Relaxed structures from a DFT study of the etch step (*Si)3Si• + COF2(g) → (*Si)3SiF + COF(g) (the dangling bond taking F from COF2) on Si(111), with one H on each top Si atom

They can include metastable forms, forms that only their symmetry keeps from distorting, and reference structures, such as a clean host or a free molecule. Many lattices were held, and may come from another functional. Learned potentials proposed many of the starting structures, and made any amorphous part.

A slab (1 C, 2 F, 17 H, 1 O and 54 Si atoms, net moment 1 μB), relaxed in r2SCAN+rVV10 with the first 27 atoms held:
75
Lattice="11.531 0 0 -5.7655 9.9861 0 0 0 25" pbc="T T F"
H 1.922 1.11 6
H 5.765 1.11 6
H 9.609 1.11 6
H 0 4.438 6
H 3.844 4.438 6
H 7.687 4.438 6
H -1.922 7.767 6
H 1.922 7.767 6
H 5.766 7.767 6
Si 1.922 1.11 7.496
Si 5.765 1.11 7.496
Si 9.609 1.11 7.496
Si 0 4.438 7.496
Si 3.844 4.438 7.496
Si 7.687 4.438 7.496
Si -1.922 7.767 7.496
Si 1.922 7.767 7.496
Si 5.766 7.767 7.496
Si 0 0 8.28
Si 3.844 0 8.28
Si 7.687 0 8.28
Si -1.922 3.329 8.28
Si 1.922 3.329 8.28
Si 5.766 3.329 8.28
Si -3.844 6.657 8.28
Si 0 6.657 8.28
Si 3.844 6.657 8.28
Si -0.001 0 10.628
Si 7.688 -0.001 10.628
Si -1.921 3.328 10.628
Si 1.922 3.33 10.632
Si 5.767 3.329 10.631
Si -3.84 6.659 10.626
Si -0.003 6.66 10.624
Si 3.844 6.657 10.632
Si -1.923 9.981 10.624
Si 0.001 2.218 11.415
Si 3.844 2.213 11.407
Si 7.69 2.218 11.414
Si -1.92 5.547 11.413
Si 1.918 5.551 11.414
Si 5.771 5.55 11.412
Si -3.844 8.876 11.414
Si -0.001 8.877 11.41
Si 3.845 8.876 11.418
Si 0 2.218 13.766
Si 3.843 2.202 13.762
Si 7.69 2.217 13.764
Si -1.92 5.548 13.763
Si 1.911 5.558 13.772
Si 5.777 5.552 13.769
Si -3.846 8.873 13.765
Si 0 8.875 13.758
Si 3.843 8.875 13.769
Si 3.843 4.433 14.414
Si 1.919 1.105 14.529
Si 5.77 1.105 14.525
Si 9.611 1.107 14.529
Si -0.002 4.435 14.531
Si 7.694 4.433 14.528
Si -1.921 7.767 14.523
Si 1.919 7.775 14.535
Si 5.765 7.768 14.536
H 1.924 1.106 16.024
H 5.767 1.104 16.02
H 9.611 1.111 16.024
H -0.003 4.435 16.026
H 7.701 4.434 16.023
H -1.918 7.767 16.018
H 1.901 7.79 16.026
H 5.772 7.768 16.03
O 3.431 6.075 17.644
F 5.2 4.727 17.682
C 3.912 5.007 17.734
F 3.265 3.879 17.952

A slab (1 C, 2 F, 17 H, 1 O and 54 Si atoms, net moment 1 μB), relaxed in r2SCAN+rVV10 with the first 27 atoms held:
75
Lattice="11.531 0 0 -5.7655 9.9861 0 0 0 25" pbc="T T F"
H 1.922 1.11 6
H 5.765 1.11 6
H 9.609 1.11 6
H 0 4.438 6
H 3.844 4.438 6
H 7.687 4.438 6
H -1.922 7.767 6
H 1.922 7.767 6
H 5.766 7.767 6
Si 1.922 1.11 7.496
Si 5.765 1.11 7.496
Si 9.609 1.11 7.496
Si 0 4.438 7.496
Si 3.844 4.438 7.496
Si 7.687 4.438 7.496
Si -1.922 7.767 7.496
Si 1.922 7.767 7.496
Si 5.766 7.767 7.496
Si 0 0 8.28
Si 3.844 0 8.28
Si 7.687 0 8.28
Si -1.922 3.329 8.28
Si 1.922 3.329 8.28
Si 5.766 3.329 8.28
Si -3.844 6.657 8.28
Si 0 6.657 8.28
Si 3.844 6.657 8.28
Si 0 0 10.628
Si -1.921 3.328 10.628
Si 1.921 3.328 10.628
Si 5.769 3.328 10.628
Si -3.843 6.657 10.629
Si -0.001 6.657 10.628
Si 3.844 6.659 10.629
Si -1.921 9.984 10.626
Si 1.923 9.985 10.628
Si 0 2.218 11.415
Si 3.845 2.219 11.406
Si 7.69 2.217 11.415
Si -1.921 5.547 11.415
Si 1.924 5.546 11.41
Si 5.764 5.547 11.415
Si -3.843 8.877 11.412
Si 0.001 8.876 11.414
Si 3.845 8.877 11.418
Si 0 2.217 13.766
Si 3.845 2.207 13.756
Si 7.69 2.217 13.764
Si -1.92 5.548 13.765
Si 1.915 5.553 13.763
Si 5.775 5.552 13.771
Si -3.841 8.876 13.76
Si 0.002 8.874 13.764
Si 3.845 8.875 13.769
Si 1.921 1.107 14.526
Si 5.77 1.106 14.525
Si 9.611 1.108 14.53
Si -0.001 4.435 14.527
Si 3.843 4.433 14.493
Si 7.694 4.434 14.53
Si -1.921 7.767 14.525
Si 1.923 7.769 14.533
Si 5.771 7.773 14.529
H 1.927 1.104 16.02
H 5.765 1.107 16.019
H 9.611 1.11 16.024
H -0.001 4.438 16.022
H 7.701 4.433 16.024
H -1.923 7.768 16.02
H 1.912 7.768 16.025
H 5.787 7.787 16.021
F 3.835 4.411 16.12
F 5.773 5.635 17.915
O 3.946 6.936 17.989
C 4.54 5.973 18.286

A slab (1 C, 2 F, 17 H, 1 O and 54 Si atoms, net moment 1 μB), relaxed in r2SCAN+rVV10 with the first 27 atoms held:
75
Lattice="11.531 0 0 -5.7655 9.9861 0 0 0 25" pbc="T T F"
H 1.922 1.11 6
H 5.765 1.11 6
H 9.609 1.11 6
H 0 4.438 6
H 3.844 4.438 6
H 7.687 4.438 6
H -1.922 7.767 6
H 1.922 7.767 6
H 5.766 7.767 6
Si 1.922 1.11 7.496
Si 5.765 1.11 7.496
Si 9.609 1.11 7.496
Si 0 4.438 7.496
Si 3.844 4.438 7.496
Si 7.687 4.438 7.496
Si -1.922 7.767 7.496
Si 1.922 7.767 7.496
Si 5.766 7.767 7.496
Si 0 0 8.28
Si 3.844 0 8.28
Si 7.687 0 8.28
Si -1.922 3.329 8.28
Si 1.922 3.329 8.28
Si 5.766 3.329 8.28
Si -3.844 6.657 8.28
Si 0 6.657 8.28
Si 3.844 6.657 8.28
Si 0 0.002 10.628
Si 7.689 0.001 10.629
Si -1.919 3.328 10.628
Si 1.921 3.329 10.63
Si 5.768 3.325 10.63
Si -3.84 6.659 10.628
Si -0.004 6.663 10.623
Si 3.842 6.662 10.631
Si -1.921 9.98 10.624
Si 0.002 2.219 11.422
Si 3.845 2.212 11.405
Si 7.692 2.219 11.42
Si -1.92 5.547 11.409
Si 5.764 5.546 11.412
Si 1.917 5.551 11.407
Si -3.844 8.877 11.411
Si 0.002 8.878 11.414
Si 3.846 8.88 11.421
Si 0.004 2.222 13.774
Si 3.845 2.192 13.758
Si 7.692 2.22 13.772
Si -1.913 5.551 13.754
Si 1.895 5.567 13.761
Si 5.804 5.571 13.776
Si -3.84 8.883 13.757
Si 0.002 8.879 13.763
Si 3.846 8.88 13.773
Si 3.837 4.437 14.381
Si 1.919 1.107 14.541
Si 5.775 1.107 14.536
Si 9.614 1.112 14.535
Si -0.004 4.437 14.542
Si 7.709 4.436 14.538
Si -1.921 7.768 14.52
Si 1.924 7.778 14.539
Si 5.773 7.786 14.542
H 1.932 1.082 16.031
H 5.764 1.095 16.028
H 9.611 1.111 16.029
H -0.021 4.462 16.031
H 7.734 4.455 16.029
H -1.923 7.765 16.014
H 1.907 7.776 16.031
H 5.801 7.797 16.033
C 3.865 4.473 16.497
O 2.82 3.856 16.724
F 3.962 5.803 16.848
F 5.075 3.924 16.865

A slab (1 C, 2 F, 17 H, 1 O and 54 Si atoms, net moment 1 μB), relaxed in r2SCAN+rVV10 with the first 27 atoms held:
75
Lattice="11.531 0 0 -5.7655 9.9861 0 0 0 25" pbc="T T F"
H 1.922 1.11 6
H 5.765 1.11 6
H 9.609 1.11 6
H 0 4.438 6
H 3.844 4.438 6
H 7.687 4.438 6
H -1.922 7.767 6
H 1.922 7.767 6
H 5.766 7.767 6
Si 1.922 1.11 7.496
Si 5.765 1.11 7.496
Si 9.609 1.11 7.496
Si 0 4.438 7.496
Si 3.844 4.438 7.496
Si 7.687 4.438 7.496
Si -1.922 7.767 7.496
Si 1.922 7.767 7.496
Si 5.766 7.767 7.496
Si 0 0 8.28
Si 3.844 0 8.28
Si 7.687 0 8.28
Si -1.922 3.329 8.28
Si 1.922 3.329 8.28
Si 5.766 3.329 8.28
Si -3.844 6.657 8.28
Si 0 6.657 8.28
Si 3.844 6.657 8.28
Si 0 0 10.628
Si 7.688 -0.001 10.628
Si -1.921 3.328 10.628
Si 1.923 3.33 10.632
Si 5.766 3.329 10.631
Si -3.839 6.66 10.624
Si -0.003 6.659 10.625
Si 3.843 6.657 10.632
Si -1.92 9.982 10.625
Si 0.001 2.219 11.414
Si 3.845 2.213 11.409
Si 7.689 2.218 11.414
Si -1.922 5.547 11.412
Si 1.918 5.551 11.417
Si 5.771 5.551 11.409
Si -3.842 8.877 11.412
Si 0.002 8.875 11.414
Si 3.845 8.877 11.415
Si 0.001 2.22 13.764
Si 3.845 2.204 13.764
Si 7.69 2.218 13.763
Si -1.919 5.547 13.762
Si 1.911 5.553 13.777
Si 5.779 5.556 13.765
Si -3.841 8.878 13.762
Si 0.003 8.874 13.764
Si 3.845 8.877 13.766
Si 3.849 4.435 14.416
Si 1.919 1.109 14.53
Si 5.772 1.106 14.528
Si 9.612 1.11 14.527
Si -0.005 4.434 14.537
Si 7.694 4.436 14.527
Si -1.92 7.766 14.525
Si 1.926 7.771 14.535
Si 5.77 7.774 14.529
H 1.923 1.107 16.025
H 5.77 1.106 16.023
H 9.611 1.115 16.021
H -0.019 4.432 16.03
H 7.693 4.437 16.022
H -1.918 7.764 16.02
H 1.924 7.777 16.029
H 5.779 7.78 16.023
F 4.337 5.881 17.638
O 2.377 4.834 17.732
C 3.551 4.828 17.76
F 4.32 3.776 17.959

A slab (1 C, 2 F, 17 H, 1 O and 54 Si atoms, net moment 1 μB), relaxed in r2SCAN+rVV10 with the first 27 atoms held:
75
Lattice="11.531 0 0 -5.7655 9.9861 0 0 0 25" pbc="T T F"
H 1.922 1.11 6
H 5.765 1.11 6
H 9.609 1.11 6
H 0 4.438 6
H 3.844 4.438 6
H 7.687 4.438 6
H -1.922 7.767 6
H 1.922 7.767 6
H 5.766 7.767 6
Si 1.922 1.11 7.496
Si 5.765 1.11 7.496
Si 9.609 1.11 7.496
Si 0 4.438 7.496
Si 3.844 4.438 7.496
Si 7.687 4.438 7.496
Si -1.922 7.767 7.496
Si 1.922 7.767 7.496
Si 5.766 7.767 7.496
Si 0 0 8.28
Si 3.844 0 8.28
Si 7.687 0 8.28
Si -1.922 3.329 8.28
Si 1.922 3.329 8.28
Si 5.766 3.329 8.28
Si -3.844 6.657 8.28
Si 0 6.657 8.28
Si 3.844 6.657 8.28
Si -0.001 0 10.628
Si 7.688 0 10.628
Si -1.921 3.329 10.628
Si 1.922 3.33 10.632
Si 5.765 3.328 10.632
Si -3.84 6.658 10.624
Si -0.002 6.659 10.625
Si 3.843 6.656 10.632
Si -1.922 9.982 10.625
Si 0 2.219 11.415
Si 3.843 2.214 11.413
Si 7.689 2.219 11.414
Si -1.921 5.548 11.413
Si 1.918 5.55 11.415
Si 5.771 5.55 11.41
Si -3.844 8.875 11.408
Si 0.001 8.876 11.412
Si 3.845 8.876 11.414
Si -0.002 2.221 13.765
Si 3.842 2.212 13.772
Si 7.689 2.219 13.764
Si -1.919 5.546 13.763
Si 1.912 5.552 13.773
Si 5.775 5.552 13.765
Si -3.843 8.873 13.756
Si 0 8.874 13.762
Si 3.845 8.877 13.765
Si 3.845 4.442 14.438
Si 1.915 1.102 14.522
Si 5.77 1.106 14.524
Si 9.61 1.108 14.527
Si -0.003 4.435 14.537
Si 7.692 4.437 14.527
Si -1.922 7.766 14.523
Si 1.923 7.771 14.53
Si 5.767 7.77 14.527
H 1.902 1.079 16.015
H 5.775 1.1 16.02
H 9.609 1.108 16.022
H -0.012 4.437 16.03
H 7.692 4.436 16.023
H -1.924 7.77 16.018
H 1.92 7.776 16.024
H 5.773 7.772 16.022
O 2.485 3.426 17.676
C 3.497 2.853 17.838
F 4.705 3.377 17.79
F 3.63 1.57 18.104
